Relaxed structures from a DFT study of CH3N(CH3)CH2CN(CH2)CH3 adsorbed on Al/Co-terminated CoAl(110)

They can include metastable forms and reference structures, such as a clean host or a free molecule. Learned potentials proposed many of the starting structures, and made any amorphous part.

A slab (Al32C6Co32H13N2), relaxed in rev-vdW-DF2 with the first 32 atoms held:
85
Lattice="9.8332 0 0 -3.2777 9.2708 0 0 0 25" pbc="T T F"
Al 0 0 6
Co 2.458 0 6
Al 4.917 0 6
Co 7.375 0 6
Co -0.819 2.318 6
Al 1.639 2.318 6
Co 4.097 2.318 6
Al 6.555 2.318 6
Al -1.639 4.635 6
Co 0.819 4.635 6
Al 3.278 4.635 6
Co 5.736 4.635 6
Co -2.458 6.953 6
Al 0 6.953 6
Co 2.458 6.953 6
Al 4.917 6.953 6
Co 0.819 1.159 8.007
Al 3.278 1.159 8.007
Co 5.736 1.159 8.007
Al 8.194 1.159 8.007
Al 0 3.477 8.007
Co 2.458 3.477 8.007
Al 4.917 3.477 8.007
Co 7.375 3.477 8.007
Co -0.819 5.794 8.007
Al 1.639 5.794 8.007
Co 4.097 5.794 8.007
Al 6.555 5.794 8.007
Al -1.639 8.112 8.007
Co 0.819 8.112 8.007
Al 3.278 8.112 8.007
Co 5.736 8.112 8.007
Al 0 0.003 10.016
Co 2.458 0.002 9.99
Al 1.638 2.318 10.009
Co 4.116 2.304 10.003
Co 8.998 2.334 9.998
Al -1.64 4.64 10.041
Co 0.814 4.636 9.986
Al 3.273 4.636 10.009
Co 5.748 4.625 9.986
Co -2.455 6.955 9.984
Al -0.002 6.953 9.997
Co 2.462 6.968 10.01
Al 4.914 6.953 10.004
Co 4.075 9.268 10.025
Al 6.558 2.316 10.054
Al 1.644 9.269 10.058
Co 0.826 1.182 11.941
Co 2.447 3.464 11.934
Co -0.802 5.835 11.94
Co 4.104 5.806 11.916
Co 0.775 8.072 11.925
Co 5.714 8.097 11.922
Al 8.226 1.141 12.066
Al 3.278 1.157 12.097
Co 5.763 1.193 12.113
Al 0 3.492 12.104
Al 4.879 3.506 12.075
Co 7.358 3.464 12.072
Al 1.651 5.776 12.09
Al 6.556 5.801 12.074
Al -1.669 8.13 12.137
Al 3.259 8.097 12.358
C 5.925 1.307 13.979
C 7.105 3.48 14.049
H 6.595 4.382 14.441
H 8.111 3.515 14.512
H 1.19 9.079 14.477
N 3.098 8.223 14.573
N 6.425 2.33 14.684
C 5.472 0.11 14.817
H 8.149 0.112 14.779
H 1.514 6.836 14.774
H 3.154 6.145 14.933
H 5.093 7.628 14.903
C 2.52 7.009 15.182
C 4.428 8.459 15.176
H 5.432 0.289 15.907
C 6.381 2.428 16.155
H 2.458 7.122 16.281
H 4.342 8.528 16.277
H 6.649 3.454 16.425
H 5.374 2.223 16.544
H 7.103 1.746 16.631

A slab (Al32C6Co32H13N2), relaxed in rev-vdW-DF2 with the first 32 atoms held:
85
Lattice="9.8332 0 0 -3.2777 9.2708 0 0 0 25" pbc="T T F"
Al 0 0 6
Co 2.458 0 6
Al 4.917 0 6
Co 7.375 0 6
Co -0.819 2.318 6
Al 1.639 2.318 6
Co 4.097 2.318 6
Al 6.555 2.318 6
Al -1.639 4.635 6
Co 0.819 4.635 6
Al 3.278 4.635 6
Co 5.736 4.635 6
Co -2.458 6.953 6
Al 0 6.953 6
Co 2.458 6.953 6
Al 4.917 6.953 6
Co 0.819 1.159 8.007
Al 3.278 1.159 8.007
Co 5.736 1.159 8.007
Al 8.194 1.159 8.007
Al 0 3.477 8.007
Co 2.458 3.477 8.007
Al 4.917 3.477 8.007
Co 7.375 3.477 8.007
Co -0.819 5.794 8.007
Al 1.639 5.794 8.007
Co 4.097 5.794 8.007
Al 6.555 5.794 8.007
Al -1.639 8.112 8.007
Co 0.819 8.112 8.007
Al 3.278 8.112 8.007
Co 5.736 8.112 8.007
Co 2.442 0.006 9.976
Al 4.907 0.003 9.998
Co -0.81 2.316 9.988
Al 1.644 2.329 10.043
Co 4.092 2.333 10.01
Al 6.557 2.321 10.01
Co 0.836 4.624 10.018
Al 3.276 4.64 10.044
Co 5.707 4.641 10.003
Al 8.192 4.629 10.013
Co 2.469 6.945 9.983
Al -0.004 6.955 10.011
Co 7.356 6.962 10.004
Co 4.116 9.264 9.99
Al 4.924 6.972 10.05
Al 6.549 9.266 10.053
Co 5.732 1.148 11.917
Co 7.361 3.473 11.942
Co -0.84 5.801 11.932
Co 0.801 8.129 11.93
Co 0.821 1.172 11.957
Al 6.549 5.745 12.045
Co 4.075 5.853 12.047
Al 3.22 8.142 12.021
Al 3.277 1.139 12.052
Al 8.18 1.181 12.056
Al -0.017 3.494 12.116
Co 2.497 3.551 12.069
Al 1.593 5.856 12.097
Al -1.631 8.117 12.063
Al 4.932 3.433 12.153
Co 5.714 8.099 12.159
C 3.458 3.541 13.908
H 2.309 3.579 13.883
C 4.17 5.843 13.907
N 5.585 7.892 14.354
H 3.711 2.645 14.49
H 3.491 7.756 14.529
N 3.943 4.714 14.608
H 6.842 6.176 14.589
H 7.868 0.474 14.668
C 4.369 7.107 14.721
H -2.159 7.744 14.729
H -0.181 0.537 14.778
C 6.749 7.204 14.97
C 5.484 9.213 15.023
H 4.394 6.947 15.817
C 4.083 4.563 16.062
H 6.624 7.171 16.071
H 5.413 9.081 16.122
H 4.255 3.502 16.278
H 4.94 5.131 16.443
H 3.168 4.88 16.589

A slab (Al32C6Co32H13N2), relaxed in rev-vdW-DF2 with the first 32 atoms held:
85
Lattice="9.8332 0 0 -3.2777 9.2708 0 0 0 25" pbc="T T F"
Al 0 0 6
Co 2.458 0 6
Al 4.917 0 6
Co 7.375 0 6
Co -0.819 2.318 6
Al 1.639 2.318 6
Co 4.097 2.318 6
Al 6.555 2.318 6
Al -1.639 4.635 6
Co 0.819 4.635 6
Al 3.278 4.635 6
Co 5.736 4.635 6
Co -2.458 6.953 6
Al 0 6.953 6
Co 2.458 6.953 6
Al 4.917 6.953 6
Co 0.819 1.159 8.007
Al 3.278 1.159 8.007
Co 5.736 1.159 8.007
Al 8.194 1.159 8.007
Al 0 3.477 8.007
Co 2.458 3.477 8.007
Al 4.917 3.477 8.007
Co 7.375 3.477 8.007
Co -0.819 5.794 8.007
Al 1.639 5.794 8.007
Co 4.097 5.794 8.007
Al 6.555 5.794 8.007
Al -1.639 8.112 8.007
Co 0.819 8.112 8.007
Al 3.278 8.112 8.007
Co 5.736 8.112 8.007
Al 0.003 0 10.009
Al 4.921 0.005 10.043
Co 7.363 0.011 9.998
Al 1.646 2.31 10.01
Co 4.114 2.309 9.994
Co 8.996 2.327 9.989
Co 0.804 4.645 10.001
Al 3.276 4.639 10.008
Co 5.747 4.623 9.984
Co -2.441 6.941 9.993
Co 2.447 6.961 9.987
Al 4.907 6.958 10.008
Co -0.808 9.262 9.986
Al 6.556 2.316 10.059
Al -1.633 4.643 10.064
Al -0.006 6.942 10.063
Co 0.834 1.144 11.937
Co 2.461 3.481 11.925
Co 4.084 5.8 11.935
Co 5.74 8.114 11.93
Al 0.022 3.423 12.034
Al 6.502 5.812 12.013
Co 0.828 8.124 11.963
Al 8.234 1.142 12.089
Al 3.28 1.174 12.101
Co 5.77 1.198 12.1
Al 4.893 3.506 12.079
Co 7.378 3.475 12.087
Al 1.649 5.799 12.073
Al -1.641 8.117 12.063
Al 3.292 8.115 12.105
Co -0.847 5.742 12.169
C 7.14 3.569 13.939
C 5.936 1.403 14.084
N -1.021 5.477 14.333
H 6.531 0.573 14.517
H 4.934 1.296 14.538
H 0.037 3.632 14.559
H 6.715 5.554 14.561
N 6.505 2.643 14.672
C 7.53 4.818 14.723
H 1.046 5.097 14.695
H -1.824 7.416 14.685
H -0.041 7.301 14.773
C 0.067 4.664 14.939
C -0.983 6.794 15.023
H 7.585 4.657 15.815
H -0.059 4.638 16.04
C 6.312 2.736 16.13
H -1.055 6.653 16.12
H 5.68 3.597 16.398
H 5.809 1.822 16.461
H 7.272 2.81 16.662

A slab (Al32C6Co32H13N2), relaxed in rev-vdW-DF2 with the first 32 atoms held:
85
Lattice="9.8332 0 0 -3.2777 9.2708 0 0 0 25" pbc="T T F"
Al 0 0 6
Co 2.458 0 6
Al 4.917 0 6
Co 7.375 0 6
Co -0.819 2.318 6
Al 1.639 2.318 6
Co 4.097 2.318 6
Al 6.555 2.318 6
Al -1.639 4.635 6
Co 0.819 4.635 6
Al 3.278 4.635 6
Co 5.736 4.635 6
Co -2.458 6.953 6
Al 0 6.953 6
Co 2.458 6.953 6
Al 4.917 6.953 6
Co 0.819 1.159 8.007
Al 3.278 1.159 8.007
Co 5.736 1.159 8.007
Al 8.194 1.159 8.007
Al 0 3.477 8.007
Co 2.458 3.477 8.007
Al 4.917 3.477 8.007
Co 7.375 3.477 8.007
Co -0.819 5.794 8.007
Al 1.639 5.794 8.007
Co 4.097 5.794 8.007
Al 6.555 5.794 8.007
Al -1.639 8.112 8.007
Co 0.819 8.112 8.007
Al 3.278 8.112 8.007
Co 5.736 8.112 8.007
Co 7.348 0.025 10.011
Co 4.092 2.306 10.026
Al 6.557 2.321 10.04
Co 9.008 2.313 9.988
Al -1.635 4.634 10.003
Co 0.837 4.621 9.996
Al 3.274 4.63 10.029
Co 5.747 4.647 9.967
Co -2.453 6.949 9.996
Al -0.004 6.948 10.026
Co 2.455 6.957 9.973
Al 4.93 6.959 10.006
Co -0.807 9.263 10.016
Al 6.55 9.261 9.995
Al 4.909 0.007 10.051
Al 1.638 2.325 10.066
Co 0.738 1.094 11.924
Co 7.403 3.522 11.946
Co -0.838 5.759 11.939
Co 4.12 5.807 11.916
Co 5.745 8.138 11.945
Al 4.967 3.515 11.962
Al 1.615 5.829 12.033
Co 0.876 8.118 12.039
Al 3.336 8.069 12.02
Al 3.138 1.146 12.112
Co 5.672 1.153 12.129
Al 8.159 1.176 12.121
Al -0.011 3.457 12.083
Co 2.441 3.564 12.126
Al -1.633 8.077 12.127
Al 6.554 5.824 12.163
C 4.357 1.593 13.627
C 1.426 8.475 13.946
N 5.253 0.589 14.028
N 2.801 3.408 14.264
H 4.893 3.594 14.43
H 2.192 7.814 14.389
H 1.742 1.574 14.515
C 4.143 2.781 14.529
H 3.552 5.385 14.462
H 0.529 8.416 14.59
H 0.78 3.049 14.796
H 1.807 5.191 14.832
C 1.764 2.585 14.943
C 2.801 4.734 14.936
H 6.612 1.844 15.048
H 7.001 0.102 15.09
C 6.184 0.836 15.141
H 4.175 2.464 15.594
H 1.985 2.529 16.028
H 3.032 4.613 16.013
H 5.658 0.724 16.106
